Relaxed point defects in Hg4SeS3 (C2)

Each is one defect in a periodic cell, named by the atoms that it adds and removes. Nearby atoms may have rearranged, and its site needn't be the most stable one. Unless it was free, the lattice is the bulk crystal's, which may come from another functional.

Hg in place of one S atom (Hg37S26Se9, charge -1, atomic moments summing to 0.6 μB), loosely relaxed in r2SCAN+rVV10:
72
Lattice="0.0065 0 -9.5958 -14.5504 0 -0.0156 -7.2752 12.6082 -0.0078" pbc="T T T"
Se -14.511 2.144 -9.603
S -7.271 2.125 -9.557
S -18.172 8.385 -9.592
Se -14.559 10.532 -9.596
S -3.578 4.24 -9.471
S -18.236 12.581 -9.548
Hg -8.471 4.851 -8.102
Hg -8.251 0.58 -8.022
Hg -1.046 0.558 -7.971
Hg -4.637 2.684 -7.992
Hg -11.919 2.761 -8.007
Hg -15.607 4.828 -8.01
Hg -11.931 6.901 -8.045
Hg -4.735 6.883 -8.022
Hg -15.654 8.926 -8.002
Hg -8.292 9.061 -8.011
Hg -19.244 11.096 -7.995
Hg -11.885 11.129 -8.036
S -5.35 0.944 -6.505
S -12.773 5.295 -6.477
Se -12.779 1.031 -6.353
S -16.355 3.197 -6.401
Se -5.602 5.166 -6.378
S -16.412 7.309 -6.394
S -9.125 7.494 -6.398
Se -12.764 9.453 -6.378
S -5.488 9.467 -6.443
S -9.054 11.515 -6.388
S -16.343 11.657 -6.384
Hg -9.353 3.009 -6.316
Hg -3.604 0.846 -4.863
Hg -7.284 7.239 -4.859
Hg -18.247 9.277 -4.865
Hg -14.565 3.042 -4.828
Hg -11.035 5.118 -4.819
Hg -3.67 5.057 -4.76
Hg -14.599 7.158 -4.815
Hg -10.851 9.301 -4.77
Hg -7.246 11.376 -4.805
Hg -14.539 11.503 -4.793
Hg -10.85 0.906 -4.716
Hg -7.179 2.739 -4.71
S -12.771 3.245 -3.258
Se -9.042 5.185 -3.291
S -12.767 7.314 -3.258
S -5.417 7.464 -3.345
Se -1.741 1.04 -3.202
S -16.396 5.275 -3.195
Se -16.34 9.446 -3.246
S -9.068 9.453 -3.171
S -19.995 11.529 -3.237
S -12.747 11.621 -3.193
S -9.173 0.899 -2.959
S -5.191 3.073 -3.012
Hg -6.12 4.799 -1.656
Hg -13.457 0.542 -1.62
Hg -6.22 0.682 -1.601
Hg -9.973 2.658 -1.565
Hg -2.641 2.782 -1.583
Hg -13.565 4.837 -1.626
Hg -17.176 6.898 -1.602
Hg -9.854 6.909 -1.621
Hg -13.443 8.979 -1.646
Hg -6.21 9.001 -1.636
Hg -17.207 11.118 -1.573
Hg -9.835 11.098 -1.608
Se -7.216 6.514 -0.206
S -11.067 4.232 -0.15
S -10.971 8.389 -0.06
S -14.595 6.311 -0.021
S -7.266 10.502 -0.037
S -10.837 12.592 -0.031

Hg in place of one S atom (Hg37S26Se9, charge -3, atomic moments summing to 0.6 μB), loosely relaxed in r2SCAN+rVV10:
72
Lattice="0.0065 0 -9.5958 -14.5504 0 -0.0156 -7.2752 12.6082 -0.0078" pbc="T T T"
S -10.898 0.033 -9.606
S -3.665 4.238 -9.597
S -3.592 0.036 -9.544
S -18.011 8.446 -9.481
Hg -19.193 11.1 -8.06
Hg -8.32 0.671 -7.977
Hg -11.996 2.73 -8.05
Hg -4.723 2.767 -8.004
Hg -15.615 4.823 -8.024
Hg -11.98 6.87 -8.019
Hg -4.741 6.977 -8.029
Hg -15.629 8.995 -7.962
Hg -8.294 9.097 -8.023
Hg -11.927 11.146 -7.995
Hg -1.091 0.579 -7.944
Hg -8.814 5.006 -7.88
S -5.449 1.048 -6.47
S -12.86 5.181 -6.468
S -20.004 9.463 -6.502
Se -12.772 1.043 -6.373
S -9.115 2.876 -6.351
S -16.386 3.198 -6.414
Se -5.549 5.204 -6.421
S -16.355 7.282 -6.403
Se -12.819 9.473 -6.359
S -16.34 11.568 -6.426
Hg -9.475 7.234 -6.344
S -9.14 11.61 -6.299
Hg -11.002 5.044 -4.866
Hg -10.812 0.852 -4.793
Hg -3.686 0.874 -4.837
Hg -7.279 2.908 -4.83
Hg -14.57 3.02 -4.825
Hg -3.62 5.064 -4.812
Hg -14.561 7.098 -4.827
Hg -18.273 9.239 -4.824
Hg -7.268 11.347 -4.816
Hg -14.532 11.414 -4.813
Hg -7.233 7.442 -4.738
Hg -10.839 9.119 -4.726
S -19.906 11.554 -3.402
S -5.458 3.101 -3.265
S -12.755 7.284 -3.262
Se -16.28 9.445 -3.265
Se -1.786 1.064 -3.206
S -12.771 3.175 -3.229
Se -9.108 5.087 -3.17
S -16.393 5.247 -3.198
S -12.71 11.636 -3.222
S -9.07 0.953 -3.112
S -9.06 9.49 -3.054
S -5.117 7.412 -3.044
Hg -13.561 4.794 -1.651
Hg -6.185 4.861 -1.742
Hg -13.438 0.406 -1.585
Hg -6.214 0.656 -1.617
Hg -9.851 2.695 -1.639
Hg -2.623 2.773 -1.58
Hg -17.213 6.946 -1.64
Hg -9.777 6.955 -1.569
Hg -13.46 8.904 -1.596
Hg -6.107 9.052 -1.589
Hg -17.107 11.157 -1.6
Hg -9.812 11.09 -1.451
S -7.074 10.76 -0.212
S -10.937 4.162 -0.052
S -14.583 6.265 -0.056
Se -7.254 6.415 -0.078
S -11.129 8.385 -0.129
Se -14.559 2.122 -0.036
S -7.261 2.117 -0.013
Se -14.547 10.569 -0.034

Hg in place of one Se atom (Hg37S27Se8, charge +2), relaxed in r2SCAN+rVV10:
72
Lattice="0.0065 0 -9.5958 -14.5504 0 -0.0156 -7.2752 12.6082 -0.0078" pbc="T T T"
S -3.636 4.206 -9.558
S -3.548 0.035 -9.509
S -10.995 8.404 -9.548
Hg -19.317 11.098 -8.17
Hg -4.641 6.983 -8.054
Hg -8.236 0.643 -7.975
Hg -11.845 2.786 -7.973
Hg -4.748 2.77 -7.967
Hg -15.61 4.832 -8.028
Hg -8.329 4.814 -7.97
Hg -11.957 6.873 -7.98
Hg -15.633 8.894 -8.023
Hg -8.298 9.087 -8
Hg -11.991 11.127 -7.995
Hg -1.841 0.818 -7.603
S -19.97 9.435 -6.567
S -16.321 3.116 -6.479
Se -12.805 1.035 -6.445
S -5.455 1.061 -6.413
S -9.074 3.145 -6.405
S -12.728 5.192 -6.438
Se -5.48 5.277 -6.398
S -16.322 7.205 -6.438
S -9.068 7.457 -6.395
S -16.358 11.631 -6.438
Se -12.795 9.429 -6.315
S -9.131 11.359 -6.288
Hg -10.769 0.788 -4.938
Hg -10.896 5.155 -4.902
Hg -18.224 9.314 -4.923
Hg -14.547 2.782 -4.814
Hg -7.272 2.976 -4.808
Hg -14.548 7.095 -4.816
Hg -7.273 7.337 -4.807
Hg -7.273 11.325 -4.808
Hg -14.547 11.393 -4.815
Hg -3.774 0.786 -4.68
Hg -3.653 5.159 -4.714
Hg -10.871 9.312 -4.708
Se -16.3 9.428 -3.314
S -19.969 11.359 -3.341
Se -1.74 1.035 -3.17
S -9.091 1.06 -3.204
S -12.77 3.111 -3.152
S -5.471 3.146 -3.21
S -16.371 5.192 -3.194
Se -9.069 5.273 -3.218
S -12.773 7.202 -3.194
S -5.476 7.457 -3.219
S -12.735 11.632 -3.194
S -9.126 9.431 -3.062
Hg -12.702 0.822 -2.017
Hg -17.138 6.874 -1.65
Hg -6.308 0.645 -1.641
Hg -9.796 2.771 -1.649
Hg -2.703 2.788 -1.644
Hg -13.486 4.829 -1.605
Hg -6.218 4.818 -1.648
Hg -9.904 6.984 -1.563
Hg -13.459 8.893 -1.609
Hg -6.245 9.088 -1.614
Hg -17.101 11.13 -1.638
Hg -9.777 11.097 -1.461
S -10.997 0.036 -0.108
S -10.914 4.206 -0.058
S -18.104 8.406 -0.083
Hg -14.551 1.905 -0.02
S -7.277 2.111 -0.01
S -14.551 6.26 -0.019
Se -7.279 6.39 -0.01
Se -14.549 10.521 -0.018
S -7.276 10.571 -0.009

Hg in place of one Se atom (Hg37S27Se8, charge -2), relaxed in r2SCAN+rVV10:
72
Lattice="0.0065 0 -9.5958 -14.5504 0 -0.0156 -7.2752 12.6082 -0.0078" pbc="T T T"
S -10.877 4.189 -9.603
S -10.961 8.409 -9.591
S -18.109 12.597 -9.546
Hg -19.221 11.066 -8.077
Hg -1.062 0.524 -7.985
Hg -8.332 0.624 -8.018
Hg -11.904 2.74 -7.979
Hg -4.633 2.671 -8.027
Hg -15.553 4.83 -8.046
Hg -8.34 4.769 -7.962
Hg -11.982 6.926 -8.029
Hg -4.655 6.958 -8.029
Hg -15.62 8.961 -7.982
Hg -8.291 9.06 -7.967
Hg -11.952 11.146 -8.027
S -5.452 9.33 -6.607
S -12.736 5.269 -6.487
Se -12.835 1.019 -6.407
S -5.425 1.051 -6.45
S -9.094 3.101 -6.388
Se -5.482 5.226 -6.396
S -16.352 7.313 -6.391
S -9.073 7.365 -6.404
Se -12.759 9.451 -6.355
S -16.35 11.626 -6.391
S -16.421 3.343 -6.308
S -9.233 11.277 -6.155
Hg -3.582 0.825 -4.892
Hg -7.275 2.917 -4.809
Hg -14.55 3.114 -4.816
Hg -10.999 5.08 -4.823
Hg -3.552 5.084 -4.792
Hg -14.547 7.182 -4.816
Hg -7.273 7.197 -4.808
Hg -18.344 9.346 -4.829
Hg -10.752 9.343 -4.803
Hg -7.272 11.24 -4.805
Hg -14.547 11.465 -4.814
Hg -10.961 0.827 -4.723
S -19.861 11.28 -3.472
S -12.679 3.341 -3.323
Se -16.338 9.447 -3.278
Se -1.709 1.019 -3.207
S -9.118 1.052 -3.165
S -5.455 3.1 -3.232
Se -9.065 5.222 -3.223
S -12.74 7.311 -3.242
S -5.471 7.362 -3.213
S -12.742 11.623 -3.237
S -16.363 5.271 -3.147
S -9.093 9.326 -3.007
Hg -6.205 4.768 -1.655
Hg -6.253 9.06 -1.651
Hg -13.473 0.527 -1.621
Hg -6.208 0.629 -1.6
Hg -9.911 2.67 -1.587
Hg -2.64 2.746 -1.64
Hg -13.548 4.831 -1.589
Hg -17.111 6.929 -1.601
Hg -9.886 6.956 -1.588
Hg -13.47 8.958 -1.646
Hg -17.139 11.145 -1.605
Hg -9.871 11.065 -1.552
S -10.982 12.599 -0.085
S -7.276 2.1 -0.01
Hg -14.558 2.559 -0.018
S -3.677 4.191 -0.018
Se -7.278 6.347 -0.011
S -14.556 6.435 -0.021
S -18.138 8.414 -0.042
Se -14.551 10.549 -0.018
S -7.275 10.525 -0.009

Hg in place of one Se atom (Hg37S27Se8, charge -4), relaxed in r2SCAN+rVV10:
72
Lattice="0.0065 0 -9.5958 -14.5504 0 -0.0156 -7.2752 12.6082 -0.0078" pbc="T T T"
Hg -14.539 2.398 -9.59
S -10.653 4.377 -9.587
S -3.887 4.411 -9.586
S -10.873 0.023 -9.494
Hg -12.378 3.013 -8.161
Hg -4.707 2.756 -8.08
Hg -4.726 6.889 -8.094
Hg -11.955 11.173 -8.089
Hg -8.394 0.664 -8.008
Hg -15.547 4.811 -8.022
Hg -8.441 4.779 -7.988
Hg -11.985 6.956 -8.01
Hg -15.661 8.991 -7.995
Hg -8.306 9.047 -7.955
Hg -19.253 11.107 -8.018
Hg -1.066 0.475 -7.934
S -5.443 1.044 -6.559
S -5.474 9.312 -6.612
S -9.085 3.06 -6.368
S -12.755 5.33 -6.428
S -16.353 7.33 -6.401
S -9.095 7.324 -6.415
Se -12.754 9.483 -6.386
S -16.353 11.607 -6.4
Se -12.771 0.995 -6.273
S -16.433 3.34 -6.321
Se -5.554 5.244 -6.316
S -9.208 11.158 -6.266
Hg -3.572 0.812 -5.052
Hg -10.717 9.315 -4.858
Hg -14.549 2.752 -4.815
Hg -7.265 2.932 -4.798
Hg -11.007 5.039 -4.785
Hg -3.547 5.063 -4.817
Hg -7.284 7.114 -4.804
Hg -14.553 7.203 -4.819
Hg -18.413 9.32 -4.789
Hg -7.291 11.32 -4.807
Hg -14.559 11.466 -4.819
Hg -10.974 0.829 -4.566
Se -1.766 0.959 -3.355
S -19.906 11.182 -3.388
S -12.671 3.328 -3.293
Se -9.007 5.233 -3.273
Se -16.373 9.486 -3.269
S -5.445 3.057 -3.227
S -16.339 5.353 -3.204
S -12.747 7.331 -3.243
S -5.469 7.34 -3.197
S -12.759 11.599 -3.244
S -9.105 1.04 -3.057
S -9.1 9.313 -3.019
Hg -13.534 0.468 -1.677
Hg -13.452 8.995 -1.659
Hg -6.266 9.062 -1.668
Hg -6.142 0.662 -1.609
Hg -13.561 4.796 -1.593
Hg -6.108 4.766 -1.605
Hg -17.117 6.978 -1.627
Hg -9.857 11.121 -1.63
Hg -17.168 11.172 -1.559
Hg -9.831 2.738 -1.514
Hg -9.823 6.92 -1.542
Hg -2.129 3.036 -1.445
S -3.699 0.03 -0.134
S -7.277 2.097 -0.011
S -14.553 6.37 -0.015
Se -7.282 6.386 -0.008
S -18.118 8.429 -0.019
S -10.998 8.422 -0.017
S -7.293 10.502 -0.012
Se -14.562 10.568 -0.028

Hg in place of one Se atom (Hg37S27Se8, charge +1, atomic moments summing to 0.6 μB), relaxed in r2SCAN+rVV10:
72
Lattice="0.0065 0 -9.5958 -14.5504 0 -0.0156 -7.2752 12.6082 -0.0078" pbc="T T T"
Hg -14.547 1.753 -9.608
S -10.986 8.405 -9.578
S -3.642 0.003 -9.532
S -3.657 4.202 -9.535
Hg -19.234 11.105 -8.14
Hg -8.261 0.631 -7.994
Hg -4.719 2.722 -7.96
Hg -11.839 2.77 -8.02
Hg -15.601 4.766 -7.996
Hg -8.326 4.813 -7.98
Hg -11.944 6.879 -8.013
Hg -4.654 6.982 -8.029
Hg -15.628 8.88 -8.017
Hg -8.286 9.135 -8.003
Hg -11.998 11.105 -7.99
Hg -1.601 0.777 -7.645
S -19.979 9.443 -6.576
Se -12.808 1.052 -6.476
S -12.708 5.215 -6.468
S -5.464 1.069 -6.381
S -9.075 3.15 -6.415
Se -5.504 5.286 -6.372
S -16.326 7.207 -6.431
S -9.059 7.491 -6.414
S -16.349 11.62 -6.433
S -1.849 3.204 -6.334
Se -12.789 9.41 -6.311
S -9.199 11.408 -6.202
Hg -10.811 0.803 -4.921
Hg -10.894 5.149 -4.907
Hg -18.24 9.289 -4.919
Hg -14.549 2.968 -4.816
Hg -7.272 2.952 -4.808
Hg -14.548 7.092 -4.816
Hg -7.272 7.339 -4.807
Hg -7.273 11.342 -4.808
Hg -14.547 11.406 -4.816
Hg -3.733 0.803 -4.696
Hg -3.651 5.151 -4.71
Hg -10.855 9.29 -4.712
S -19.898 11.407 -3.427
S -12.696 3.202 -3.284
Se -16.305 9.408 -3.32
S -9.08 1.067 -3.236
S -5.469 3.152 -3.2
S -16.389 5.216 -3.163
Se -9.043 5.283 -3.243
S -12.769 7.205 -3.2
S -5.486 7.491 -3.2
S -12.745 11.622 -3.2
Se -1.737 1.053 -3.138
S -9.118 9.44 -3.053
Hg -12.941 0.78 -1.972
Hg -9.823 2.722 -1.656
Hg -6.282 0.633 -1.623
Hg -2.708 2.773 -1.597
Hg -13.496 4.765 -1.637
Hg -6.218 4.818 -1.637
Hg -17.152 6.881 -1.618
Hg -9.89 6.982 -1.587
Hg -13.465 8.879 -1.615
Hg -6.258 9.137 -1.612
Hg -17.096 11.106 -1.644
Hg -9.861 11.105 -1.491
S -10.903 0.002 -0.085
S -10.891 4.2 -0.082
S -18.112 8.407 -0.053
S -7.277 2.107 -0.01
S -14.551 6.167 -0.018
Se -7.279 6.404 -0.01
Se -14.55 10.494 -0.018
S -7.277 10.63 -0.009

Hg in place of one Se atom (Hg37S27Se8, charge -1, atomic moments summing to 0.6 μB), relaxed in r2SCAN+rVV10:
72
Lattice="0.0065 0 -9.5958 -14.5504 0 -0.0156 -7.2752 12.6082 -0.0078" pbc="T T T"
S -3.673 4.187 -9.58
S -18.119 12.594 -9.578
Hg -19.214 11.08 -8.079
Hg -8.316 0.615 -8.011
Hg -11.867 2.744 -7.996
Hg -4.654 2.67 -8.002
Hg -15.566 4.767 -8.018
Hg -8.335 4.779 -7.973
Hg -11.951 6.915 -8.046
Hg -4.663 6.962 -8.014
Hg -15.622 8.929 -7.987
Hg -8.286 9.107 -7.986
Hg -11.963 11.13 -8.021
Hg -1.221 0.61 -7.86
S -5.453 9.378 -6.57
S -12.714 5.264 -6.504
Se -12.823 1.036 -6.431
S -5.439 1.048 -6.423
S -9.083 3.112 -6.402
Se -5.5 5.249 -6.372
S -16.342 7.271 -6.404
S -9.06 7.423 -6.422
S -16.346 11.607 -6.403
S -16.442 3.328 -6.276
Se -12.756 9.433 -6.348
S -9.213 11.351 -6.185
Hg -10.964 5.104 -4.859
Hg -10.918 0.827 -4.783
Hg -3.628 0.827 -4.832
Hg -7.274 2.926 -4.809
Hg -14.55 3.11 -4.816
Hg -3.585 5.108 -4.758
Hg -14.547 7.153 -4.816
Hg -7.273 7.247 -4.808
Hg -18.313 9.31 -4.849
Hg -10.782 9.311 -4.781
Hg -7.272 11.282 -4.806
Hg -14.547 11.444 -4.814
S -12.659 3.324 -3.357
S -19.881 11.352 -3.443
Se -16.339 9.43 -3.283
S -9.106 1.048 -3.194
Se -1.723 1.035 -3.184
S -5.464 3.111 -3.217
Se -9.048 5.245 -3.246
S -12.751 7.269 -3.229
S -5.485 7.421 -3.195
S -12.747 11.607 -3.227
S -16.384 5.265 -3.129
S -9.093 9.377 -3.044
Hg -13.321 0.61 -1.749
Hg -6.226 0.618 -1.606
Hg -9.89 2.668 -1.613
Hg -2.677 2.748 -1.623
Hg -13.531 4.77 -1.62
Hg -6.211 4.779 -1.645
Hg -17.141 6.918 -1.585
Hg -9.879 6.961 -1.603
Hg -13.468 8.927 -1.643
Hg -6.258 9.108 -1.63
Hg -17.128 11.129 -1.61
Hg -9.879 11.08 -1.55
S -10.975 12.595 -0.052
S -7.277 2.088 -0.01
Hg -14.553 2.339 -0.018
S -10.878 4.186 -0.039
S -14.552 6.276 -0.02
Se -7.278 6.367 -0.011
S -18.14 8.416 -0.023
S -10.965 8.413 -0.014
Se -14.55 10.512 -0.018
S -7.276 10.593 -0.009

Hg in place of one Se atom (Hg37S27Se8, charge -3, atomic moments summing to 0.6 μB), relaxed in r2SCAN+rVV10:
72
Lattice="0.0065 0 -9.5958 -14.5504 0 -0.0156 -7.2752 12.6082 -0.0078" pbc="T T T"
Hg -14.536 2.506 -9.598
S -10.789 4.282 -9.59
S -10.967 8.417 -9.601
S -10.87 0.012 -9.513
Hg -4.667 2.719 -8.061
Hg -12.186 2.856 -8.065
Hg -4.711 6.939 -8.054
Hg -19.252 11.083 -8.056
Hg -11.94 11.175 -8.059
Hg -1.011 0.482 -7.963
Hg -8.38 0.647 -8.016
Hg -15.563 4.843 -8.034
Hg -8.416 4.76 -7.988
Hg -11.984 6.949 -8.014
Hg -15.646 8.993 -7.989
Hg -8.303 9.047 -7.957
S -5.469 9.325 -6.603
S -5.431 1.049 -6.514
S -12.758 5.305 -6.457
S -9.107 3.078 -6.375
Se -5.525 5.239 -6.359
S -16.362 7.339 -6.396
S -9.09 7.342 -6.406
Se -12.753 9.477 -6.382
S -16.358 11.619 -6.389
Se -12.822 1 -6.327
S -16.426 3.337 -6.332
S -9.215 11.215 -6.217
Hg -3.581 0.83 -4.968
Hg -14.562 2.94 -4.81
Hg -7.278 2.939 -4.808
Hg -11.012 5.051 -4.806
Hg -3.555 5.059 -4.806
Hg -14.553 7.215 -4.821
Hg -7.284 7.157 -4.806
Hg -18.384 9.343 -4.798
Hg -10.735 9.342 -4.836
Hg -7.285 11.246 -4.802
Hg -14.552 11.474 -4.815
Hg -10.97 0.832 -4.646
S -19.892 11.225 -3.421
Se -1.726 0.995 -3.29
S -12.687 3.332 -3.298
Se -9.042 5.229 -3.251
Se -16.36 9.472 -3.262
S -5.45 3.076 -3.241
S -16.351 5.318 -3.182
S -12.743 7.337 -3.247
S -5.476 7.344 -3.208
S -12.746 11.616 -3.241
S -9.122 1.044 -3.101
S -9.097 9.326 -3.016
Hg -13.457 8.991 -1.65
Hg -6.261 9.051 -1.66
Hg -13.533 0.484 -1.636
Hg -6.164 0.654 -1.601
Hg -9.889 2.709 -1.551
Hg -13.552 4.836 -1.596
Hg -6.135 4.752 -1.615
Hg -9.846 6.946 -1.57
Hg -17.122 6.961 -1.622
Hg -9.849 11.096 -1.581
Hg -17.164 11.17 -1.58
Hg -2.306 2.895 -1.536
S -3.681 0.023 -0.104
S -7.284 2.099 -0.012
S -3.782 4.3 -0.021
S -14.561 6.413 -0.021
Se -7.289 6.352 -0.011
S -18.147 8.421 -0.033
S -7.285 10.499 -0.01
Se -14.557 10.572 -0.023
